Relaxed structures: R-3 CaPdF6(01-12) on I41/amd TiO2(101)

2 cells of CaPdF6(01-12) on 3 of TiO2(101), with [2-201] along [1-3-1]; the film is strained by +1.2% and −0.5% in the plane and +0.2% along its normal. The learned potential PET-MAD placed the film on the substrate, for up to three pairs of terminations. DFT then relaxed up to 6 Å on each side of the interface, with the rest of the substrate held and the rest of the film rigid, and the same atoms of each slab alone.

The interface (10 Ca, 60 F, 72 O, 10 Pd and 36 Ti atoms), relaxed in r2SCAN+rVV10:
188
Lattice="-5.678 -5.1208 0 5.678 -5.1208 0 0 0 53.76" pbc="T T F"
O -0.004 -9.292 7.162
O -1.897 -4.171 7.162
O 1.888 -4.171 7.162
O -1.895 -7.179 7.795
O 1.89 -7.179 7.795
O -0.002 -2.058 7.795
Ti -0.004 -7.681 8.017
Ti -1.896 -2.56 8.017
Ti 1.889 -2.56 8.017
O -3.788 -5.726 8.567
O -0.003 -5.726 8.567
O 3.782 -5.726 8.567
Ti -1.901 -5.349 8.585
Ti 1.884 -5.349 8.585
Ti -0.009 -0.228 8.585
O -0.002 -8.616 9.526
O -1.895 -3.495 9.526
O 1.891 -3.495 9.526
O -1.894 -5.74 10.624
O 1.891 -5.74 10.624
O -0.001 -0.619 10.624
Ti 0.004 -9.104 11.421
Ti -1.888 -3.983 11.421
Ti 1.897 -3.983 11.421
O -3.785 -3.581 11.547
O 0 -3.581 11.547
O 3.785 -3.581 11.547
O 0 -7.223 12.102
O -1.893 -2.102 12.102
O 1.893 -2.102 12.102
Ti -1.893 -6.856 12.248
Ti 1.893 -6.856 12.248
Ti 0 -1.735 12.248
O 0 -10.133 12.982
O -1.893 -5.012 12.982
O 1.893 -5.012 12.982
O -1.893 -7.189 14.153
O 1.893 -7.189 14.153
O 0 -2.068 14.153
Ti -1.893 -5.345 14.886
Ti 1.893 -5.345 14.886
Ti 0 -0.224 14.886
O -3.785 -4.978 15.032
O 0 -4.978 15.032
O 3.785 -4.978 15.032
O 0 -8.622 15.62
O -1.893 -3.501 15.62
O 1.893 -3.501 15.62
Ti -1.893 -8.255 15.765
Ti 1.893 -8.255 15.765
Ti 0 -3.134 15.765
O -1.893 -6.411 16.499
O 1.893 -6.411 16.499
O 0 -1.291 16.499
O -3.785 -3.467 17.67
O 0 -3.467 17.67
O 3.785 -3.467 17.67
Ti -1.893 -6.744 18.403
Ti 1.893 -6.744 18.403
Ti 0 -1.623 18.403
O -3.785 -6.377 18.549
O 0 -6.377 18.549
O 3.785 -6.377 18.549
O 0 -10.021 19.137
O -1.893 -4.9 19.137
O 1.893 -4.9 19.137
Ti -3.785 -4.533 19.283
Ti 0 -4.533 19.283
Ti 3.785 -4.533 19.283
O -1.893 -7.81 20.016
O 1.893 -7.81 20.016
O 0 -2.69 20.016
O -3.785 -4.866 21.187
O 0 -4.866 21.187
O 3.785 -4.866 21.187
Ti -1.893 -8.143 21.921
Ti 1.893 -8.143 21.921
Ti 0 -3.022 21.921
O 1.901 -2.649 22.041
O 0.004 -7.783 22.058
O -1.883 -2.668 22.053
O -1.883 -6.3 22.64
O 1.901 -6.313 22.649
O 0.01 -1.181 22.633
Ti -3.777 -5.909 22.75
Ti 0.008 -5.907 22.773
Ti 3.793 -5.912 22.769
O -3.774 -4.117 23.53
O 0.059 -4.121 23.542
O 3.763 -4.13 23.53
O 3.848 -6.353 24.663
O -3.755 -6.315 24.666
O 0.005 -6.325 24.683
O 0.015 -9.197 25.524
Ti 0.052 -4.451 25.528
Ti 3.804 -4.465 25.512
Ti -3.757 -4.41 25.506
O -1.841 -4.108 25.523
O 1.93 -4.045 25.606
O -1.871 -7.703 26.221
Ti 0.02 -7.274 26.233
Ti -1.838 -2.146 26.244
Ti 1.944 -2.088 26.202
O 1.928 -7.771 26.302
O 0.066 -2.609 26.287
O 0.215 -5.622 27.048
O 3.691 -5.618 26.99
O -3.828 -5.549 27.038
F -1.64 -3.5 27.975
F -0.234 -8.433 28.069
F -3.01 -7.373 28.723
F -0.419 -1.295 29.002
F 2.476 -7.17 29.322
Ca 1.355 -5.286 29.276
Ca -4.213 -5.27 29.429
F -0.643 -6.234 29.535
Pd -1.362 -7.988 29.601
F 3.467 -4.571 29.727
Pd -1.461 -2.737 29.714
F 0.247 -3.519 30.043
F -2.423 -4.238 30.399
F 0.18 -8.657 30.485
F -2.237 -7.458 31.186
F -1.411 -1.902 31.416
F -4.469 -6.064 31.589
F 1.244 -6.069 31.589
F -0.742 -4.612 32.717
F 1.845 -3.768 32.713
F -3.852 -3.747 32.741
F 4.911 -4.608 32.785
Pd -4.76 -5.316 33.332
Pd 0.931 -5.318 33.321
Ca -1.91 -7.882 33.388
Ca -1.917 -2.782 33.39
F -3.088 -6.045 33.936
F 2.59 -6.045 33.936
F -0.007 -6.866 33.99
F -0.007 -1.745 33.99
F 0.638 -9.599 35.025
F 0.638 -4.478 35.025
F -2.235 -3.615 35.411
F 3.443 -3.615 35.411
F -1.593 -6.35 36.446
F 4.085 -6.35 36.446
F 1.487 -7.169 36.501
F 1.487 -2.048 36.501
Pd -2.523 -7.887 37.104
Ca -5.363 -5.325 37.102
Ca 0.315 -5.325 37.102
Pd -2.523 -2.767 37.104
F -0.856 -8.606 37.707
F -0.856 -3.485 37.707
F -3.453 -4.305 37.761
F 2.225 -4.305 37.761
F -2.808 -7.038 38.796
F 2.87 -7.038 38.796
F -0.003 -6.176 39.182
F -0.003 -1.055 39.182
F 0.639 -8.91 40.217
F 0.639 -3.79 40.217
F -1.959 -4.609 40.272
F 3.719 -4.609 40.272
Ca 2.547 -7.885 40.873
Pd -0.291 -5.327 40.875
Pd 5.387 -5.327 40.875
Ca 2.547 -2.764 40.873
F -1.23 -6.854 41.546
F -4.303 -6.044 41.488
F 1.375 -6.044 41.488
F -1.23 -1.733 41.546
F -0.582 -9.563 42.548
F -0.582 -4.442 42.548
F -3.404 -3.575 42.979
F 2.274 -3.575 42.979
F 0.256 -7.127 44.063
F -2.799 -6.306 44.084
F 2.879 -6.306 44.084
F 0.256 -2.006 44.063
Ca -0.892 -5.246 44.573
Ca 4.786 -5.246 44.573
Pd 1.917 -7.844 44.695
Pd 1.917 -2.723 44.695
F -4.715 -4.269 45.309
F 0.963 -4.269 45.309
F -2.094 -3.462 45.326
F 3.584 -3.462 45.326
F 1.58 -6.981 46.328
F 1.58 -1.86 46.328

The strained slab of R-3 CaPdF6(01-12) alone (10 Ca, 60 F and 10 Pd atoms), relaxed in r2SCAN+rVV10:
80
Lattice="-5.678 -5.1208 0 5.678 -5.1208 0 0 0 32" pbc="T T F"
F -0.743 -8.946 6.787
F -0.744 -3.826 6.786
F -2.741 -7.348 7.782
F 2.936 -7.348 7.782
F -0.129 -6.553 7.822
F -0.129 -1.433 7.821
Pd -1.087 -8.096 8.419
Pd -1.087 -2.976 8.419
Ca -3.947 -5.577 8.537
Ca 1.732 -5.577 8.537
F -2.055 -4.514 9.024
F 3.624 -4.514 9.024
F 0.567 -8.831 9.056
F 0.567 -3.71 9.055
F -1.457 -7.246 10.134
F -1.456 -2.125 10.134
F 1.401 -6.391 10.568
F 1.401 -1.27 10.568
F -0.551 -4.8 11.644
F 5.127 -4.8 11.644
F -3.631 -3.988 11.579
F 2.047 -3.988 11.579
Ca -1.721 -8.064 12.21
Pd -4.563 -5.517 12.245
Pd 1.115 -5.517 12.245
Ca -1.721 -2.943 12.21
F -2.896 -6.232 12.838
F 2.782 -6.232 12.838
F 0.185 -7.052 12.892
F 0.185 -1.931 12.892
F -4.848 -4.664 13.928
F 0.83 -4.664 13.928
F -2.043 -3.802 14.313
F 3.635 -3.802 14.313
F -1.401 -6.537 15.348
F -1.401 -1.416 15.348
F 1.679 -7.356 15.403
F 1.679 -2.235 15.403
Pd -2.331 -8.074 16.006
Ca -5.171 -5.511 16.004
Ca 0.507 -5.511 16.004
Pd -2.331 -2.953 16.006
F -0.664 -8.792 16.609
F -0.664 -3.672 16.609
F -3.261 -4.492 16.663
F 2.417 -4.492 16.663
F -2.616 -7.225 17.698
F 3.062 -7.225 17.698
F 0.189 -6.362 18.084
F 0.189 -1.241 18.084
F 0.831 -9.097 19.119
F 0.831 -3.976 19.119
F -1.767 -4.795 19.174
F 3.911 -4.795 19.174
Pd -0.099 -5.514 19.777
Ca -2.938 -2.951 19.775
Ca 2.74 -2.951 19.775
Pd -0.099 -0.393 19.777
F -1.038 -7.04 20.448
F -4.111 -6.23 20.39
F 1.567 -6.23 20.39
F -1.038 -1.92 20.448
F -0.39 -9.75 21.45
F -0.39 -4.629 21.45
F -3.212 -3.762 21.881
F 2.466 -3.762 21.881
F 0.448 -7.313 22.965
F -2.607 -6.492 22.986
F 3.071 -6.492 22.986
F 0.448 -2.192 22.965
Ca -0.7 -5.433 23.475
Ca 4.979 -5.433 23.475
Pd 2.109 -8.031 23.597
Pd 2.109 -2.91 23.597
F -4.522 -4.455 24.211
F 1.155 -4.455 24.211
F -1.902 -3.648 24.228
F 3.776 -3.648 24.228
F 1.772 -7.167 25.231
F 1.772 -2.047 25.231
